Relaxed crystal structures

GaAl4N5 (I-4), relaxed in r2SCAN:
{"group": "I-4", "cell": {"a": 6.946, "c": 4.395}, "sites": [["Ga", "2a", 0, 0, 0], ["Al", "8g", 0.1988, 0.4006, 0.0002], ["N", "2c", 0, 0.5, 0.25], ["N", "8g", 0.2051, 0.8968, 0.2578]]}

GaAl4N5 (Cmc21), relaxed in r2SCAN:
{"group": "Cmc2_1", "cell": {"a": 15.603, "b": 5.402, "c": 5.025}, "sites": [["Ga", "4a", 0, 0.3307, 0], ["Al", "8b", 0.2008, 0.3339, -0.0014], ["Al", "8b", 0.3985, 0.3338, -0.0005], ["N", "4a", 0, 0.3239, 0.3894], ["N", "8b", 0.2001, 0.3347, 0.3778], ["N", "8b", 0.3968, 0.3369, 0.3761]]}

Be2GaPN4 (I-4), relaxed in r2SCAN:
{"group": "I-4", "cell": {"a": 4.101, "c": 8.199}, "sites": [["Be", "2a", 0, 0, 0], ["Be", "2c", 0, 0.5, 0.25], ["P", "2d", 0, 0.5, 0.75], ["Ga", "2b", 0, 0, 0.5], ["N", "8g", 0.2482, 0.2189, 0.1355]]}

BeGaSiBN4 (I-4), relaxed in r2SCAN:
{"group": "I-4", "cell": {"a": 4.097, "c": 7.931}, "sites": [["Ga", "2a", 0, 0, 0], ["B", "2b", 0, 0, 0.5], ["Be", "2c", 0, 0.5, 0.25], ["Si", "2d", 0, 0.5, 0.75], ["N", "8g", 0.2869, 0.2804, 0.1254]]}

Be2GaSi2N5 (C2221), relaxed in r2SCAN:
{"group": "C222_1", "cell": {"a": 20.787, "b": 4.148, "c": 4.142}, "sites": [["Ga", "4a", 0.2505, 0, 0], ["Be", "4a", 0.0478, 0, 0], ["Si", "4a", 0.452, 0, 0], ["Be", "4a", 0.6437, 0, 0], ["Si", "4a", 0.8561, 0, 0], ["N", "4b", 0, 0.2594, 0.25], ["N", "8c", 0.0958, 0.7513, 0.258], ["N", "8c", 0.191, 0.2445, 0.2519]]}
